Relaxed structures: Fd-3m C(100) on Pmc21 ScAlN2(010) [wurtzite (10-10)]

8 cells of C(100) on 3 of ScAlN2(010), with [011] along [001]; the film is strained by −1.0% and −2.0% in the plane and +0.4% along its normal. The learned potential PET-MAD placed the film on the substrate, for up to three pairs of terminations. DFT then relaxed up to 6 Å on each side of the interface, with the rest of the substrate held and the rest of the film rigid, and the same atoms of each slab alone.

The interface (Al24C128H16N48Sc24), relaxed in r2SCAN+rVV10:
240
Lattice="0 4.9339 0 -9.9652 0 0 0 0 51.2" pbc="T T F"
N -6.65 2.862 6.924
N -3.328 2.862 6.924
N -0.006 2.862 6.924
Sc -6.649 4.903 6.899
Sc -3.328 4.903 6.899
Sc -0.006 4.903 6.899
Al -8.311 2.433 7.761
Al -4.989 2.433 7.761
Al -1.668 2.433 7.761
N -8.311 0.511 7.906
N -4.989 0.511 7.906
N -1.667 0.511 7.906
N -8.31 2.97 9.575
N -4.988 2.97 9.575
N -1.666 2.97 9.575
Al -8.309 4.844 9.695
Al -4.988 4.844 9.695
Al -1.666 4.844 9.695
N -6.648 0.309 10.6
N -3.326 0.309 10.6
N -0.005 0.309 10.6
Sc -6.647 2.473 10.647
Sc -3.325 2.473 10.647
Sc -0.004 2.473 10.647
Sc -6.644 0.003 12.716
Sc -3.322 0.003 12.716
Sc 0 0.003 12.716
N -6.644 2.775 12.764
N -3.322 2.775 12.764
N 0 2.775 12.764
Al -8.304 2.375 13.691
Al -4.983 2.375 13.691
Al -1.661 2.375 13.691
N -8.304 0.497 13.81
N -4.983 0.497 13.81
N -1.661 0.497 13.81
N -8.304 2.964 15.463
N -4.983 2.964 15.463
N -1.661 2.964 15.463
Al -8.304 4.842 15.582
Al -4.983 4.842 15.582
Al -1.661 4.842 15.582
N -6.644 0.308 16.509
N -3.322 0.308 16.509
N 0 0.308 16.509
Sc -6.644 2.47 16.557
Sc -3.322 2.47 16.557
Sc 0 2.47 16.557
Sc -6.644 0.003 18.632
Sc -3.322 0.003 18.632
Sc 0 0.003 18.632
N -6.644 2.775 18.68
N -3.322 2.775 18.68
N 0 2.775 18.68
Al -8.304 2.375 19.607
Al -4.983 2.375 19.607
Al -1.661 2.375 19.607
N -8.304 0.497 19.726
N -4.983 0.497 19.726
N -1.661 0.497 19.726
N -8.304 2.964 21.378
N -4.983 2.964 21.378
N -1.661 2.964 21.378
Al -8.304 4.842 21.497
Al -4.983 4.842 21.497
Al -1.661 4.842 21.497
N -6.644 0.308 22.424
N -3.322 0.308 22.424
N 0 0.308 22.424
Sc -6.644 2.47 22.472
Sc -3.322 2.47 22.472
Sc 0 2.47 22.472
N -6.64 2.774 24.531
Sc -6.64 4.925 24.499
Sc -3.269 0.021 24.603
Sc -0.047 0.021 24.604
N -3.278 2.782 24.577
N -0.037 2.782 24.577
Al -8.312 2.373 25.417
Al -4.968 2.373 25.417
N -8.295 0.497 25.596
N -4.984 0.496 25.597
Al -1.657 2.411 25.586
N -1.658 0.536 25.875
N -8.301 2.97 27.127
N -4.979 2.97 27.127
N -1.657 3.056 27.326
Al -8.218 4.792 27.354
Al -5.062 4.792 27.355
Al -1.658 4.862 27.759
Sc -6.64 2.381 28.148
Sc -9.884 2.45 28.277
Sc -3.396 2.451 28.277
N -6.64 0.273 28.378
N -9.584 0.366 28.503
N -3.692 0.365 28.501
C -9.208 4.895 29.934
C -6.638 4.88 29.891
C -4.07 4.897 29.933
C -9.108 3.302 30.067
C -6.638 3.292 30.055
C -4.169 3.303 30.068
C -1.657 4.854 30.099
C -1.655 3.399 30.195
C -7.896 0.373 30.733
C -5.381 0.374 30.734
C -2.897 0.328 30.846
C -0.415 0.327 30.846
C -2.918 2.945 30.847
C -0.393 2.944 30.848
C -7.878 2.998 30.866
C -5.398 2.997 30.867
C -7.886 1.676 31.628
C -5.388 1.675 31.631
C -2.896 1.649 31.659
C -0.415 1.648 31.656
C -7.886 4.172 31.8
C -5.39 4.172 31.8
C -2.917 4.143 31.859
C -0.395 4.143 31.859
C -9.127 1.663 32.576
C -6.639 1.668 32.564
C -4.15 1.665 32.577
C -1.653 1.661 32.589
C -9.116 4.149 32.68
C -4.16 4.147 32.684
C -1.657 4.128 32.69
C -6.639 4.175 32.658
C -1.655 0.448 33.532
C -9.127 0.452 33.529
C -6.638 0.461 33.522
C -4.149 0.454 33.529
C -9.124 2.899 33.52
C -6.636 2.908 33.504
C -4.15 2.896 33.522
C -1.658 2.89 33.531
C -7.884 0.441 34.414
C -5.392 0.441 34.414
C -2.901 0.441 34.414
C -0.41 0.441 34.414
C -7.884 2.908 34.414
C -5.392 2.908 34.414
C -2.901 2.908 34.414
C -0.41 2.908 34.414
C -7.883 1.675 35.308
C -5.392 1.675 35.308
C -2.901 1.675 35.308
C -0.409 1.675 35.308
C -7.883 4.142 35.308
C -5.392 4.142 35.308
C -2.901 4.142 35.308
C -0.409 4.142 35.308
C -9.129 1.675 36.2
C -6.638 1.675 36.2
C -4.147 1.675 36.2
C -1.655 1.675 36.2
C -9.129 4.142 36.2
C -6.638 4.142 36.2
C -4.147 4.142 36.2
C -1.655 4.142 36.2
C -9.129 0.441 37.094
C -6.638 0.441 37.094
C -4.146 0.441 37.094
C -1.655 0.441 37.094
C -9.129 2.908 37.094
C -6.638 2.908 37.094
C -4.146 2.908 37.094
C -1.655 2.908 37.094
C -7.884 0.441 37.986
C -5.392 0.441 37.986
C -2.901 0.441 37.986
C -0.41 0.441 37.986
C -7.884 2.908 37.986
C -5.392 2.908 37.986
C -2.901 2.908 37.986
C -0.41 2.908 37.986
C -7.883 1.675 38.879
C -5.392 1.675 38.879
C -2.901 1.675 38.879
C -0.409 1.675 38.879
C -7.883 4.142 38.879
C -5.392 4.142 38.879
C -2.901 4.142 38.879
C -0.409 4.142 38.879
C -9.129 1.674 39.767
C -6.638 1.674 39.767
C -4.146 1.674 39.767
C -1.655 1.674 39.767
C -9.129 4.141 39.767
C -6.638 4.141 39.767
C -4.146 4.141 39.767
C -1.655 4.141 39.767
C -9.129 0.441 40.66
C -6.637 0.441 40.66
C -4.146 0.441 40.66
C -1.655 0.441 40.66
C -9.129 2.908 40.66
C -6.637 2.908 40.66
C -4.146 2.908 40.66
C -1.655 2.908 40.66
C -7.882 0.439 41.545
C -5.391 0.439 41.545
C -2.9 0.439 41.545
C -0.408 0.439 41.545
C -7.882 2.906 41.545
C -5.391 2.906 41.545
C -2.9 2.906 41.545
C -0.408 2.906 41.545
C -7.882 1.671 42.447
C -5.391 1.671 42.447
C -2.9 1.671 42.447
C -0.408 1.671 42.447
C -7.882 4.138 42.447
C -5.391 4.138 42.447
C -2.9 4.138 42.447
C -0.408 4.138 42.447
C -9.127 1.821 43.284
C -6.636 1.821 43.284
C -4.144 1.821 43.284
C -1.653 1.821 43.284
C -9.127 4.287 43.284
C -6.636 4.287 43.284
C -4.144 4.287 43.284
C -1.653 4.287 43.284
H -9.134 0.366 43.514
H -6.643 0.366 43.514
H -4.151 0.366 43.514
H -1.66 0.366 43.514
H -9.134 2.833 43.514
H -6.643 2.833 43.514
H -4.151 2.833 43.514
H -1.66 2.833 43.514
H -9.121 1.461 44.316
H -6.63 1.461 44.316
H -4.138 1.461 44.316
H -1.647 1.461 44.316
H -9.121 3.928 44.316
H -6.63 3.928 44.316
H -4.138 3.928 44.316
H -1.647 3.928 44.316

The strained slab of Fd-3m C(100) alone (C128H16), relaxed in r2SCAN+rVV10:
144
Lattice="0 4.9339 0 -9.9652 0 0 0 0 28" pbc="T T F"
C -9.128 3.476 6.884
C -6.637 3.476 6.884
C -4.145 3.478 6.884
C -1.655 3.477 6.884
C -9.131 4.85 6.882
C -6.639 4.849 6.884
C -1.655 4.85 6.885
C -4.146 4.851 6.886
C -7.885 0.381 7.57
C -5.393 0.382 7.572
C -2.9 0.382 7.574
C -0.409 0.382 7.573
C -7.883 3.013 7.573
C -5.391 3.014 7.572
C -2.9 3.012 7.573
C -0.409 3.013 7.573
C -7.883 1.696 8.383
C -5.393 1.698 8.383
C -2.901 1.697 8.386
C -0.409 1.697 8.386
C -7.883 4.164 8.629
C -5.392 4.165 8.629
C -2.901 4.164 8.631
C -0.41 4.165 8.63
C -9.128 1.697 9.332
C -6.638 1.698 9.331
C -4.148 1.696 9.332
C -1.655 1.697 9.332
C -9.128 4.164 9.467
C -6.638 4.165 9.467
C -4.147 4.165 9.468
C -1.655 4.165 9.468
C -9.13 0.478 10.299
C -6.638 0.48 10.298
C -4.147 0.478 10.3
C -1.655 0.479 10.299
C -9.129 2.916 10.298
C -6.638 2.916 10.297
C -4.146 2.916 10.298
C -1.656 2.917 10.298
C -7.884 0.464 11.19
C -5.393 0.464 11.19
C -2.901 0.464 11.19
C -0.41 0.464 11.19
C -7.884 2.931 11.19
C -5.393 2.931 11.19
C -2.901 2.931 11.19
C -0.41 2.931 11.19
C -7.883 1.697 12.083
C -5.392 1.697 12.083
C -2.901 1.697 12.083
C -0.41 1.697 12.083
C -7.883 4.164 12.083
C -5.392 4.164 12.083
C -2.901 4.164 12.083
C -0.41 4.164 12.083
C -9.13 1.697 12.975
C -6.638 1.697 12.975
C -4.147 1.697 12.975
C -1.656 1.697 12.975
C -9.13 4.164 12.975
C -6.638 4.164 12.975
C -4.147 4.164 12.975
C -1.656 4.164 12.975
C -9.129 0.464 13.869
C -6.638 0.464 13.869
C -4.146 0.464 13.869
C -1.655 0.464 13.869
C -9.129 2.931 13.869
C -6.638 2.931 13.869
C -4.146 2.931 13.869
C -1.655 2.931 13.869
C -7.884 0.464 14.761
C -5.393 0.464 14.761
C -2.901 0.464 14.761
C -0.41 0.464 14.761
C -7.884 2.931 14.761
C -5.393 2.931 14.761
C -2.901 2.931 14.761
C -0.41 2.931 14.761
C -7.883 1.697 15.655
C -5.392 1.697 15.655
C -2.901 1.697 15.655
C -0.41 1.697 15.655
C -7.883 4.164 15.655
C -5.392 4.164 15.655
C -2.901 4.164 15.655
C -0.41 4.164 15.655
C -9.129 1.697 16.543
C -6.638 1.697 16.543
C -4.146 1.697 16.543
C -1.655 1.697 16.543
C -9.129 4.164 16.543
C -6.638 4.164 16.543
C -4.146 4.164 16.543
C -1.655 4.164 16.543
C -9.129 0.464 17.435
C -6.638 0.464 17.435
C -4.146 0.464 17.435
C -1.655 0.464 17.435
C -9.129 2.93 17.435
C -6.638 2.93 17.435
C -4.146 2.93 17.435
C -1.655 2.93 17.435
C -7.883 0.461 18.32
C -5.391 0.461 18.32
C -2.9 0.461 18.32
C -0.409 0.461 18.32
C -7.883 2.928 18.32
C -5.391 2.928 18.32
C -2.9 2.928 18.32
C -0.409 2.928 18.32
C -7.882 1.693 19.223
C -5.391 1.693 19.223
C -2.9 1.693 19.223
C -0.408 1.693 19.223
C -7.882 4.16 19.223
C -5.391 4.16 19.223
C -2.9 4.16 19.223
C -0.408 4.16 19.223
C -9.127 1.843 20.059
C -6.636 1.843 20.059
C -4.145 1.843 20.059
C -1.653 1.843 20.059
C -9.127 4.31 20.059
C -6.636 4.31 20.059
C -4.145 4.31 20.059
C -1.653 4.31 20.059
H -9.134 0.389 20.289
H -6.643 0.389 20.289
H -4.152 0.389 20.289
H -1.66 0.389 20.289
H -9.134 2.856 20.289
H -6.643 2.856 20.289
H -4.152 2.856 20.289
H -1.66 2.856 20.289
H -9.121 1.483 21.091
H -6.63 1.483 21.091
H -4.139 1.483 21.091
H -1.647 1.483 21.091
H -9.121 3.95 21.091
H -6.63 3.95 21.091
H -4.139 3.95 21.091
H -1.647 3.95 21.091
